Relaxed surfaces of Pt5CdP (P4/mmm)

Miller indices refer to the conventional cell with roughly a = 3.9 Å, c = 7.1 Å. A slab's termination, or an adsorbate's site, needn't be the most stable one. Unless it was free, the lattice is the bulk crystal's, which may come from another functional.

A (111) slab with C added as an adsorbate (1 C, 8 Cd, 8 P and 40 Pt atoms), relaxed in RPBE with the first 29 atoms held:
57
Lattice="8.2301 0 0 -3.8728 10.6064 0 0 0 24.8917" pbc="T T F"
P 3.006 1.142 6.108
Pt 0.953 1.906 6.828
Cd 5.352 4.971 6.941
Cd 3.535 10.269 6.891
Pt -0.02 4.561 7.031
Pt -1.858 9.798 6.972
Pt -0.94 7.083 7.176
Pt 6.444 2.387 7.275
Pt 4.571 7.64 7.434
Pt 4.674 0.263 7.473
Pt 3.59 2.835 7.631
Pt 1.876 8.033 7.724
Pt 2.671 5.513 7.854
P -0.167 8.884 8.347
P 1.428 3.553 8.538
Pt -0.01 1.565 9.377
Pt -1.087 4.157 9.48
Pt -2.956 9.45 9.5
Pt -2.078 6.767 9.633
Pt 2.541 9.983 9.737
Cd 5.344 1.955 9.84
Pt 4.373 4.601 9.908
Cd 3.375 7.275 10.066
Pt -0.326 10.335 10.179
Pt 2.55 2.408 10.347
Pt 0.543 7.675 10.285
Pt 1.497 5.048 10.436
P 1.222 0.481 11.141
P -0.737 5.706 11.25
Pt 7.213 1.122 11.943
Pt 6.174 3.753 12.032
Pt 5.177 6.378 12.144
Pt 4.288 9.075 12.07
Cd 1.484 9.544 12.365
Cd 3.361 4.224 12.54
Pt 4.346 1.561 12.551
Pt 2.335 6.88 12.689
Pt -1.351 10.044 12.824
Pt -0.431 7.367 12.925
Pt 1.524 2.048 12.958
Pt 0.527 4.702 13.023
P -0.797 2.713 13.764
P -2.699 8.007 13.787
Pt 6.188 0.724 14.668
Pt 5.172 3.355 14.72
Pt 3.248 8.725 14.747
Pt 4.153 6.062 14.79
Pt 0.421 9.183 14.955
Pt 2.34 3.841 15.109
Cd 3.372 1.215 15.403
Pt -2.382 9.666 15.446
Pt 0.503 1.672 15.524
Cd 1.394 6.535 15.489
Pt -1.413 7.031 15.529
C 3.971 10.461 15.483
Pt -0.428 4.282 15.568
P 5.715 5.086 16.187

A (111) slab with C added as an adsorbate (1 C, 8 Cd, 8 P and 40 Pt atoms), relaxed in RPBE with the first 29 atoms held:
57
Lattice="8.2301 0 0 -3.8728 10.6064 0 0 0 24.8917" pbc="T T F"
P 3.006 1.142 6.108
Pt 0.953 1.906 6.828
Cd 5.352 4.971 6.941
Cd 3.535 10.269 6.891
Pt -0.02 4.561 7.031
Pt -1.858 9.798 6.972
Pt -0.94 7.083 7.176
Pt 6.444 2.387 7.275
Pt 4.571 7.64 7.434
Pt 4.674 0.263 7.473
Pt 3.59 2.835 7.631
Pt 1.876 8.033 7.724
Pt 2.671 5.513 7.854
P -0.167 8.884 8.347
P 1.428 3.553 8.538
Pt -0.01 1.565 9.377
Pt -1.087 4.157 9.48
Pt -2.956 9.45 9.5
Pt -2.078 6.767 9.633
Pt 2.541 9.983 9.737
Cd 5.344 1.955 9.84
Pt 4.373 4.601 9.908
Cd 3.375 7.275 10.066
Pt -0.326 10.335 10.179
Pt 2.55 2.408 10.347
Pt 0.543 7.675 10.285
Pt 1.497 5.048 10.436
P 1.222 0.481 11.141
P -0.737 5.706 11.25
Pt 7.199 1.122 11.979
Pt 6.194 3.761 12.033
Pt 4.284 9.075 12.102
Pt 5.199 6.397 12.161
Cd 1.457 9.514 12.36
Pt 4.371 1.562 12.513
Cd 3.382 4.222 12.533
Pt 2.345 6.851 12.661
Pt -1.329 10.044 12.82
Pt 1.566 2.043 12.915
Pt 0.527 4.689 13.027
Pt -0.424 7.374 12.951
P -0.763 2.708 13.787
P -2.726 8.013 13.843
Pt 6.129 0.723 14.641
Pt 5.213 3.356 14.701
Pt 3.203 8.606 14.719
Pt 4.179 5.991 14.8
Pt 2.357 3.84 15.107
Pt 0.37 9.159 15.179
Cd 3.365 1.268 15.387
Pt 0.557 1.647 15.402
Pt -2.369 9.7 15.381
Cd 1.382 6.452 15.481
Pt -0.419 4.279 15.6
Pt -1.436 6.999 15.553
C 2.095 9.778 15.762
P 5.719 5.038 16.245

A (111) slab (8 Cd, 8 P and 40 Pt atoms), relaxed in RPBE with the first 29 atoms held:
56
Lattice="8.2301 0 0 -3.8728 10.6064 0 0 0 24.8917" pbc="T T F"
P 3.006 1.142 6.108
Pt 0.953 1.906 6.828
Cd 5.352 4.971 6.941
Cd 3.535 10.269 6.891
Pt -0.02 4.561 7.031
Pt -1.858 9.798 6.972
Pt -0.94 7.083 7.176
Pt 6.444 2.387 7.275
Pt 4.571 7.64 7.434
Pt 4.674 0.263 7.473
Pt 3.59 2.835 7.631
Pt 1.876 8.033 7.724
Pt 2.671 5.513 7.854
P -0.167 8.884 8.347
P 1.428 3.553 8.538
Pt -0.01 1.565 9.377
Pt -1.087 4.157 9.48
Pt -2.956 9.45 9.5
Pt -2.078 6.767 9.633
Pt 2.541 9.983 9.737
Cd 5.344 1.955 9.84
Pt 4.373 4.601 9.908
Cd 3.375 7.275 10.066
Pt -0.326 10.335 10.179
Pt 2.55 2.408 10.347
Pt 0.543 7.675 10.285
Pt 1.497 5.048 10.436
P 1.222 0.481 11.141
P -0.737 5.706 11.25
Pt 7.218 1.138 11.955
Pt 6.163 3.781 12.044
Pt 4.297 9.119 12.107
Pt 5.169 6.461 12.216
Cd 1.467 9.519 12.326
Pt 4.341 1.587 12.481
Cd 3.371 4.232 12.551
Pt 2.303 6.81 12.655
Pt -1.308 10.022 12.755
Pt 1.572 2.027 12.913
Pt -0.43 7.343 12.89
Pt 0.494 4.62 13.016
P -0.932 2.64 13.845
P 5.004 7.91 14.046
Pt 6.044 0.682 14.532
Pt 2.964 8.768 14.67
Pt 5.131 3.355 14.761
Pt 4.04 5.926 14.921
Pt 0.272 9.156 14.957
Pt 2.274 3.803 15.117
Pt -2.449 9.714 15.21
Cd 3.362 1.219 15.442
Pt 0.505 1.629 15.362
Pt -1.531 7 15.418
Cd 1.306 6.525 15.496
Pt -0.466 4.28 15.568
P 5.712 5.049 16.281

A (111) slab with O added as an adsorbate (8 Cd, 1 O, 8 P and 40 Pt atoms), relaxed in RPBE with the first 29 atoms held:
57
Lattice="8.2301 0 0 -3.8728 10.6064 0 0 0 24.8917" pbc="T T F"
P 3.006 1.142 6.108
Pt 0.953 1.906 6.828
Cd 5.352 4.971 6.941
Cd 3.535 10.269 6.891
Pt -0.02 4.561 7.031
Pt -1.858 9.798 6.972
Pt -0.94 7.083 7.176
Pt 6.444 2.387 7.275
Pt 4.571 7.64 7.434
Pt 4.674 0.263 7.473
Pt 3.59 2.835 7.631
Pt 1.876 8.033 7.724
Pt 2.671 5.513 7.854
P -0.167 8.884 8.347
P 1.428 3.553 8.538
Pt -0.01 1.565 9.377
Pt -1.087 4.157 9.48
Pt -2.956 9.45 9.5
Pt -2.078 6.767 9.633
Pt 2.541 9.983 9.737
Cd 5.344 1.955 9.84
Pt 4.373 4.601 9.908
Cd 3.375 7.275 10.066
Pt -0.326 10.335 10.179
Pt 2.55 2.408 10.347
Pt 0.543 7.675 10.285
Pt 1.497 5.048 10.436
P 1.222 0.481 11.141
P -0.737 5.706 11.25
Pt 7.223 1.101 11.961
Pt 6.185 3.716 12.043
Pt 4.293 9.067 12.098
Pt 5.174 6.407 12.19
Cd 1.485 9.526 12.434
Pt 4.313 1.558 12.501
Cd 3.385 4.218 12.671
Pt 2.286 6.803 12.674
Pt -1.337 10.024 12.774
Pt 1.535 2.06 12.902
Pt -0.47 7.37 12.874
Pt 0.475 4.646 12.976
P 6.089 2.293 13.93
P 4.147 7.535 14.005
Pt -0.231 1.395 14.848
Pt -3.128 9.469 14.818
Pt 5.292 0.387 15.006
Pt 2.331 8.522 15.043
Pt -2.148 6.732 15.107
Pt -0.382 8.921 15.117
Pt 1.606 3.569 15.222
Pt -1.162 4.059 15.18
Pt 4.358 3.14 15.314
Pt 3.412 5.685 15.284
Cd 2.57 0.949 15.596
Cd 0.656 6.275 15.592
P 5.315 4.957 16.485
O 5.394 5.02 17.979

A (111) slab with C added as an adsorbate (1 C, 8 Cd, 8 P and 40 Pt atoms), relaxed in RPBE with the first 29 atoms held:
57
Lattice="8.2301 0 0 -3.8728 10.6064 0 0 0 24.8917" pbc="T T F"
P 3.006 1.142 6.108
Pt 0.953 1.906 6.828
Cd 5.352 4.971 6.941
Cd 3.535 10.269 6.891
Pt -0.02 4.561 7.031
Pt -1.858 9.798 6.972
Pt -0.94 7.083 7.176
Pt 6.444 2.387 7.275
Pt 4.571 7.64 7.434
Pt 4.674 0.263 7.473
Pt 3.59 2.835 7.631
Pt 1.876 8.033 7.724
Pt 2.671 5.513 7.854
P -0.167 8.884 8.347
P 1.428 3.553 8.538
Pt -0.01 1.565 9.377
Pt -1.087 4.157 9.48
Pt -2.956 9.45 9.5
Pt -2.078 6.767 9.633
Pt 2.541 9.983 9.737
Cd 5.344 1.955 9.84
Pt 4.373 4.601 9.908
Cd 3.375 7.275 10.066
Pt -0.326 10.335 10.179
Pt 2.55 2.408 10.347
Pt 0.543 7.675 10.285
Pt 1.497 5.048 10.436
P 1.222 0.481 11.141
P -0.737 5.706 11.25
Pt 7.173 1.121 11.963
Pt 6.166 3.728 12.025
Pt 4.289 9.027 12.105
Pt 5.195 6.374 12.18
Cd 1.477 9.532 12.49
Pt 4.301 1.538 12.586
Cd 3.358 4.213 12.67
Pt 2.314 6.85 12.724
Pt -1.389 10.004 12.803
Pt 1.472 2.041 12.914
Pt -0.455 7.377 12.867
Pt 0.481 4.663 12.966
P 6.205 2.289 13.868
P 4.244 7.556 13.958
Pt -0.125 1.462 15.121
Pt -2.05 6.808 15.121
Pt -0.205 8.954 15.092
Pt -3.016 9.429 15.105
Pt 5.497 0.433 15.184
Pt 1.738 3.628 15.192
Pt -1.051 4.058 15.165
Pt 4.482 3.169 15.269
Pt 3.526 5.755 15.331
Pt 2.545 8.516 15.297
Cd 2.699 0.977 15.516
Cd 0.745 6.293 15.553
C 3.455 10.289 15.643
P 5.431 4.979 16.42

A (111) slab (8 Cd, 8 P and 40 Pt atoms), relaxed in RPBE with the first 29 atoms held:
56
Lattice="8.2301 0 0 -3.8728 10.6064 0 0 0 24.8917" pbc="T T F"
P 3.006 1.142 6.108
Pt 0.953 1.906 6.828
Cd 5.352 4.971 6.941
Cd 3.535 10.269 6.891
Pt -0.02 4.561 7.031
Pt -1.858 9.798 6.972
Pt -0.94 7.083 7.176
Pt 6.444 2.387 7.275
Pt 4.571 7.64 7.434
Pt 4.674 0.263 7.473
Pt 3.59 2.835 7.631
Pt 1.876 8.033 7.724
Pt 2.671 5.513 7.854
P -0.167 8.884 8.347
P 1.428 3.553 8.538
Pt -0.01 1.565 9.377
Pt -1.087 4.157 9.48
Pt -2.956 9.45 9.5
Pt -2.078 6.767 9.633
Pt 2.541 9.983 9.737
Cd 5.344 1.955 9.84
Pt 4.373 4.601 9.908
Cd 3.375 7.275 10.066
Pt -0.326 10.335 10.179
Pt 2.55 2.408 10.347
Pt 0.543 7.675 10.285
Pt 1.497 5.048 10.436
P 1.222 0.481 11.141
P -0.737 5.706 11.25
Pt 7.214 1.109 11.961
Pt 6.185 3.721 12.054
Pt 4.295 9.071 12.095
Pt 5.198 6.408 12.211
Pt 4.315 1.562 12.503
Cd 1.495 9.536 12.461
Cd 3.388 4.223 12.686
Pt 2.303 6.813 12.66
Pt -1.331 10.02 12.773
Pt 1.537 2.05 12.901
Pt -0.448 7.382 12.873
Pt 0.483 4.651 12.97
P 6.101 2.257 13.927
P 4.127 7.571 14
Pt -3.116 9.483 14.829
Pt -0.203 1.412 14.872
Pt 5.316 0.393 15.057
Pt -1.133 4.055 15.149
Pt -2.144 6.764 15.071
Pt 2.337 8.527 15.086
Pt -0.375 8.939 15.127
Pt 1.641 3.582 15.22
Pt 4.392 3.154 15.317
Pt 3.432 5.717 15.311
Cd 0.665 6.283 15.546
Cd 2.587 0.963 15.598
P 5.358 4.98 16.41
